Relaxed structures from a DFT study of interstitial H in amorphous In-Zn oxide (In:Zn = 1:1)

They can include metastable forms and reference structures, such as a clean host or a free molecule. Learned potentials proposed many of the starting structures, and made any amorphous part.

A periodic cell (HIn36O90Zn36, charge -1), relaxed in r2SCAN:
163
Lattice="12.8149 0 0 0 12.8149 0 0 0 12.8149" pbc="T T T"
O 1.744 2.245 0.018
O 3.29 9.632 0.347
O 11.254 11.795 0.332
O 1.25 11.731 0.415
In 5.228 12.76 0.526
In 9.732 10.403 0.666
O 6.534 1.611 0.79
Zn 5.015 9.052 0.82
H 0.858 8.809 0.91
O 8.907 3.789 1.041
Zn 7.581 5.202 1.221
In 4.603 5.572 1.237
O 5.61 10.896 1.325
Zn 11.845 1.928 1.398
O 3.835 3.556 1.438
O 11.593 3.828 1.519
O 8.38 6.946 1.454
O 0.422 6.355 1.575
In 10.571 7.093 1.556
Zn 12.669 12.305 1.588
In 8.363 0.816 1.665
Zn 2.432 10.686 1.652
O 5.548 7.491 1.799
O 10.722 9.063 1.945
In 2.313 2.079 2.085
O 8.715 11.65 2.078
O 4.141 0.948 2.323
O 0.456 1.152 2.422
O 10.185 1.438 2.483
In 5.55 2.586 2.469
O 6.198 4.641 2.473
Zn 6.97 10.996 2.659
Zn 7.304 7.81 2.83
In 9.832 3.541 2.945
Zn 1.598 7.245 2.856
O 1.175 9.11 2.852
In 12.651 4.872 2.993
O 3.359 6.243 2.961
O 10.654 5.816 3.136
O 12.066 11.505 3.188
Zn 12.075 9.562 3.28
O 7.264 1.594 3.372
O 1.531 3.551 3.377
O 2.582 11.567 3.384
Zn 4.669 7.522 3.601
O 7.517 9.475 3.745
Zn 10.545 12.712 3.725
Zn 4.098 12.7 4.033
O 11.517 3.433 4.195
Zn 2.395 9.766 4.283
O 5.962 11.841 4.263
O 8.507 4.415 4.401
In 2.862 4.766 4.393
O 0.886 6.093 4.371
O 6.408 6.989 4.443
O 4.684 3.612 4.518
In 6.409 4.891 4.507
O 4.135 9.07 4.472
In 0.736 12.215 4.521
Zn 0.25 2.259 4.566
Zn 9.706 6.091 4.734
O 1.783 1.136 4.92
O 11.165 9.642 5.016
O 11.828 0.595 5.096
In 9.142 9.866 5.118
O 9.187 12.202 5.098
In 7.315 0.463 5.181
In 5.756 10.014 5.339
O 9.176 7.654 5.687
O 1.217 10.475 5.682
O 4.368 0.819 5.807
Zn 11.245 3.534 6.11
O 7.07 2.315 6.232
Zn 5.051 2.619 6.176
O 2.848 5.583 6.311
O 0.311 3.676 6.381
O 10.229 5.174 6.444
In 0.632 5.796 6.411
Zn 12.405 9.573 6.444
In 8.467 3.86 6.534
In 7.182 7.386 6.466
O 7.521 9.73 6.471
O 6.703 5.212 6.56
Zn 2.526 1.033 6.652
In 10.648 0.229 6.782
O 10.062 2.292 7.039
O 12.335 7.548 7.013
O 4.587 10.646 6.987
Zn 2.597 10.471 7.174
O 6.941 12.682 7.233
Zn 3.663 7.182 7.277
O 5.396 8.021 7.283
Zn 4.936 12.486 7.289
In 10.306 7.007 7.544
O 2.463 8.624 7.781
Zn 7.935 11.167 7.847
O 9.863 11.369 7.751
O 12.411 0.586 7.902
Zn 0.314 2.371 7.873
O 2.441 12.303 7.861
O 2.294 2.622 7.969
O 5.109 3.075 8.076
Zn 2.652 4.556 8.179
Zn 5.6 4.987 8.192
O 8.223 6.845 8.21
O 12.694 10.099 8.333
In 6.861 1.793 8.473
O 1.02 5.705 8.483
Zn 5.315 9.54 8.466
O 8.233 3.689 8.596
O 3.919 5.9 8.786
In 0.765 8.057 8.751
O 5.004 0.536 9.03
O 10.173 8.626 8.953
In 0.764 12.133 9.117
In 9.967 2.602 9.249
O 8.735 0.917 9.338
O 7.224 9.981 9.31
O 12.017 3.093 9.405
O 10.59 5.872 9.402
Zn 8.234 8.39 9.369
In 10.859 10.54 9.357
In 3.508 1.865 9.507
Zn 12.379 5.141 9.622
In 8.373 5.421 9.84
O 6.212 5.511 10.007
O 4.623 10.193 10.193
O 1.589 1.02 10.313
Zn 4.701 12.095 10.424
O 0.038 7.349 10.53
O 11.787 12.087 10.472
O 6.631 2.277 10.646
O 1.48 10.662 10.575
O 3.661 3.53 10.683
In 4.415 6.72 10.712
In 10.728 7.58 10.829
Zn 7.732 0.427 10.888
Zn 5.538 3.897 10.9
O 8.596 7.212 10.973
In 0.424 2.551 11.14
O 9.339 3.828 11.055
In 2.903 9.235 11.138
In 6.555 10.041 11.329
O 0.117 4.618 11.524
O 10.832 9.625 11.453
O 6.422 12.085 11.558
O 3.895 0.308 11.839
Zn 10.716 0.329 11.787
O 5.795 8.108 11.883
In 12.696 10.564 11.952
Zn 2.042 0.282 12.138
O 11.555 2.041 12.245
In 7.776 2.895 12.279
O 8.922 0.94 12.378
Zn 3.004 3.729 12.447
In 10.87 4.224 12.439
O 3.16 5.827 12.414
In 0.822 6.51 12.357
O 11.007 6.342 12.534
O 6.277 4.628 12.642
Zn 7.609 7.642 12.576
O 8.056 9.565 12.683
O 0.623 8.682 12.788

A periodic cell (HIn36O90Zn36, charge -1), relaxed in HSE06:
163
Lattice="12.8149 0 0 0 12.8149 0 0 0 12.8149" pbc="T T T"
O 1.78 2.31 0.005
O 0.391 8.711 0.133
O 3.212 9.564 0.316
O 11.255 11.777 0.335
O 1.245 11.756 0.372
In 5.259 12.754 0.522
In 9.71 10.436 0.664
O 6.556 1.582 0.789
Zn 4.959 9.042 0.786
O 8.978 3.777 1.044
H 0.723 8.838 1.038
Zn 7.595 5.139 1.19
O 5.557 10.887 1.32
Zn 11.858 1.943 1.413
In 4.589 5.601 1.361
O 8.286 6.931 1.44
O 3.861 3.558 1.485
O 11.618 3.845 1.521
O 0.72 6.166 1.543
In 10.38 7.143 1.58
Zn 2.472 10.745 1.576
Zn 12.688 12.286 1.586
In 8.373 0.833 1.67
O 5.495 7.528 1.842
O 10.61 9.086 1.988
O 8.648 11.665 2.03
In 2.323 2.111 2.074
O 4.137 0.961 2.318
O 0.485 1.151 2.385
In 5.564 2.573 2.442
O 10.189 1.44 2.493
O 6.205 4.637 2.455
Zn 6.928 10.993 2.653
Zn 7.234 7.823 2.831
In 9.862 3.54 2.944
Zn 1.624 7.22 2.883
O 1.11 9.051 2.892
In 12.679 4.876 2.98
O 10.689 5.869 3.116
O 3.392 6.233 3.069
O 12.067 11.51 3.19
Zn 12.028 9.559 3.288
O 2.568 11.563 3.338
O 7.256 1.598 3.368
O 1.549 3.533 3.416
Zn 4.665 7.549 3.679
O 7.502 9.481 3.739
Zn 10.558 12.728 3.749
Zn 4.082 12.712 4.018
O 11.532 3.454 4.184
Zn 2.366 9.775 4.235
O 5.958 11.853 4.27
O 8.528 4.409 4.384
In 2.864 4.74 4.441
O 0.867 6.072 4.384
O 4.707 3.634 4.534
In 6.433 4.877 4.493
O 6.406 6.964 4.453
O 4.125 9.119 4.492
In 0.732 12.21 4.512
Zn 0.274 2.272 4.588
Zn 9.728 6.079 4.731
O 1.775 1.103 4.931
O 11.128 9.65 5.027
O 11.837 0.598 5.111
In 9.116 9.855 5.099
O 9.18 12.2 5.087
In 7.33 0.461 5.17
In 5.744 10.047 5.353
O 9.157 7.643 5.677
O 1.214 10.487 5.668
O 4.354 0.817 5.809
Zn 11.241 3.543 6.098
O 7.107 2.303 6.222
Zn 5.084 2.599 6.162
O 2.816 5.584 6.329
O 0.298 3.683 6.398
O 10.219 5.176 6.446
In 0.622 5.8 6.418
Zn 12.404 9.573 6.428
In 8.471 3.86 6.534
O 6.721 5.196 6.543
In 7.172 7.369 6.461
O 7.511 9.736 6.454
Zn 2.52 1.007 6.661
In 10.671 0.24 6.798
O 10.077 2.293 7.036
O 12.317 7.538 7.011
O 4.582 10.651 6.996
Zn 2.584 10.465 7.173
O 6.944 12.688 7.224
Zn 3.655 7.186 7.326
O 5.401 8.013 7.282
Zn 4.943 12.49 7.286
In 10.287 7.016 7.532
O 2.43 8.616 7.784
Zn 7.95 11.172 7.829
O 9.874 11.402 7.762
O 12.424 0.578 7.912
Zn 0.318 2.369 7.892
O 2.421 12.291 7.883
O 2.299 2.629 7.956
O 5.146 3.05 8.061
Zn 2.63 4.576 8.187
Zn 5.607 4.964 8.189
O 8.216 6.835 8.198
O 12.679 10.093 8.319
In 6.881 1.779 8.466
O 0.989 5.725 8.495
Zn 5.328 9.546 8.46
O 8.261 3.692 8.589
In 0.734 8.069 8.749
O 3.933 5.88 8.794
O 10.147 8.646 8.919
O 4.988 0.532 9.027
In 0.766 12.135 9.143
In 9.975 2.601 9.236
O 8.766 0.918 9.326
Zn 8.219 8.382 9.34
O 7.227 9.982 9.3
In 10.868 10.545 9.342
O 12.017 3.087 9.413
O 10.575 5.909 9.398
In 3.508 1.867 9.469
Zn 12.337 5.125 9.598
In 8.372 5.412 9.833
O 6.232 5.5 9.995
O 4.636 10.206 10.19
O 1.582 1.056 10.316
Zn 4.708 12.107 10.434
O 12.792 7.439 10.54
O 11.803 12.077 10.469
O 6.686 2.232 10.61
O 1.455 10.595 10.558
O 3.713 3.474 10.67
In 4.46 6.696 10.72
In 10.673 7.621 10.798
Zn 7.753 0.425 10.881
Zn 5.586 3.859 10.889
O 9.389 3.834 11.038
O 8.589 7.2 10.965
In 2.934 9.201 11.076
In 0.433 2.595 11.161
In 6.564 10.053 11.308
O 10.812 9.65 11.407
O 0.033 4.654 11.517
O 6.441 12.079 11.555
Zn 10.755 0.332 11.798
O 3.897 0.259 11.881
O 5.796 8.145 11.879
In 12.692 10.553 11.942
Zn 2.047 0.347 12.143
In 7.843 2.861 12.245
O 11.585 2.044 12.259
O 8.948 0.937 12.38
Zn 3.117 3.746 12.447
O 3.55 5.737 12.398
In 0.461 6.603 12.407
In 10.857 4.222 12.463
Zn 7.587 7.663 12.549
O 6.485 4.479 12.562
O 11.017 6.404 12.595
O 8.077 9.574 12.644

A periodic cell (In36O90Zn36), relaxed in r2SCAN:
162
Lattice="12.8149 0 0 0 12.8149 0 0 0 12.8149" pbc="T T T"
O 1.715 1.909 0.069
O 11.272 11.784 0.308
O 3.646 10.29 0.484
O 1.199 11.632 0.53
In 9.755 10.428 0.704
In 5.192 12.585 0.669
O 6.529 1.544 0.772
O 8.674 3.822 1.02
Zn 5.084 9.168 0.987
Zn 7.32 5.207 1.07
In 4.306 5.511 1.183
Zn 11.721 1.949 1.338
O 3.824 3.373 1.326
O 6.067 10.869 1.325
O 8.256 6.91 1.419
O 11.472 3.87 1.456
O 0.404 6.411 1.458
In 10.426 7.081 1.521
Zn 12.621 12.345 1.608
In 8.287 0.739 1.726
O 5.454 7.543 1.825
Zn 2.228 10.555 1.801
O 10.78 9.035 1.883
In 2.244 1.997 2.16
O 8.9 11.647 2.255
O 4.118 0.861 2.368
O 0.301 1.219 2.437
O 6.042 4.602 2.404
O 10.093 1.479 2.462
In 5.52 2.523 2.455
Zn 1.528 7.273 2.782
Zn 7.223 7.788 2.819
In 9.756 3.595 2.866
In 12.623 4.9 2.9
O 3.275 6.211 2.931
O 1.216 9.14 2.933
Zn 7.129 10.989 2.883
O 10.615 5.831 3.104
O 12.082 11.472 3.196
O 1.507 3.601 3.295
Zn 12.064 9.539 3.276
O 7.153 1.486 3.405
O 2.566 11.528 3.526
Zn 4.594 7.489 3.598
Zn 10.476 12.621 3.67
O 7.588 9.381 3.801
O 11.473 3.458 4.111
Zn 4.104 12.633 4.086
O 0.843 6.112 4.324
Zn 0.085 2.158 4.365
O 8.448 4.416 4.355
In 2.777 4.782 4.434
In 6.353 4.879 4.44
O 6.349 6.962 4.437
Zn 2.394 9.737 4.432
O 5.95 11.74 4.369
O 4.606 3.636 4.542
O 4.104 8.991 4.577
In 0.719 12.165 4.582
Zn 9.678 6.085 4.708
O 1.712 1.181 4.805
O 11.179 9.642 5.038
O 11.781 0.533 5.056
O 9.152 12.189 5.138
In 7.278 0.419 5.242
In 9.155 9.833 5.177
In 5.699 9.928 5.488
O 9.168 7.64 5.687
O 4.357 0.833 5.811
O 1.204 10.454 5.802
Zn 11.242 3.55 6.027
O 7.062 2.29 6.241
Zn 5.064 2.633 6.159
O 2.844 5.738 6.321
O 0.273 3.794 6.362
O 10.2 5.174 6.406
In 0.591 5.866 6.38
In 7.164 7.342 6.437
Zn 2.486 1.134 6.526
In 8.457 3.846 6.491
O 6.676 5.178 6.522
Zn 12.37 9.601 6.508
O 7.531 9.72 6.518
In 10.606 0.231 6.746
O 10.062 2.298 6.961
O 12.321 7.594 7.028
O 4.526 10.683 7.083
O 5.403 8.107 7.248
Zn 2.539 10.528 7.317
Zn 4.9 12.524 7.321
O 6.928 12.674 7.305
Zn 3.68 7.263 7.394
In 10.281 7.011 7.518
O 2.322 2.793 7.799
O 9.882 11.353 7.75
O 2.372 12.438 7.78
O 12.324 0.748 7.902
Zn 0.331 2.516 7.854
Zn 7.946 11.147 7.87
O 5.141 3.071 8.076
Zn 2.684 4.726 8.143
O 2.569 8.716 8.128
Zn 5.629 4.978 8.178
O 8.199 6.818 8.179
O 12.759 10.114 8.421
In 6.926 1.786 8.479
O 1.056 5.794 8.456
Zn 5.257 9.575 8.539
O 8.303 3.615 8.562
In 0.745 8.05 8.777
O 4.024 5.974 8.933
O 10.123 8.644 8.933
O 4.991 0.585 9.056
In 0.73 12.355 9.093
In 10.089 2.559 9.17
In 3.527 2.019 9.296
Zn 8.172 8.373 9.324
O 7.15 9.971 9.325
O 8.809 0.89 9.354
O 12.089 3.176 9.432
O 10.594 5.866 9.355
In 10.885 10.534 9.364
Zn 12.434 5.206 9.641
In 8.486 5.362 9.778
O 6.377 5.292 9.955
O 1.677 1.218 10.202
O 4.549 10.268 10.284
O 11.806 12.103 10.441
O 12.771 7.223 10.48
Zn 4.713 12.249 10.508
O 6.757 2.215 10.702
O 1.636 11.261 10.723
Zn 7.797 0.29 10.848
O 3.784 3.425 10.798
In 10.681 7.59 10.796
In 4.821 6.423 10.947
O 8.541 7.185 10.906
Zn 5.67 3.76 10.983
O 9.446 3.775 11.019
In 0.559 2.633 11.218
O 10.951 9.602 11.423
In 2.908 9.751 11.44
In 6.566 10.061 11.363
O 0.215 4.679 11.561
O 6.398 12.089 11.558
Zn 10.796 0.329 11.758
O 5.774 8.152 11.841
Zn 2.002 0.057 12.009
O 3.922 0.462 12.014
In 12.75 10.558 11.95
O 11.585 2.071 12.187
In 8.071 2.668 12.233
O 1.26 8.817 12.21
In 11.008 4.31 12.314
O 3.184 6.375 12.328
In 1.028 6.659 12.281
O 8.968 0.742 12.409
Zn 3.555 2.486 12.419
O 5.828 5.128 12.531
O 10.838 6.374 12.495
Zn 7.629 7.655 12.531
O 8.198 9.55 12.545
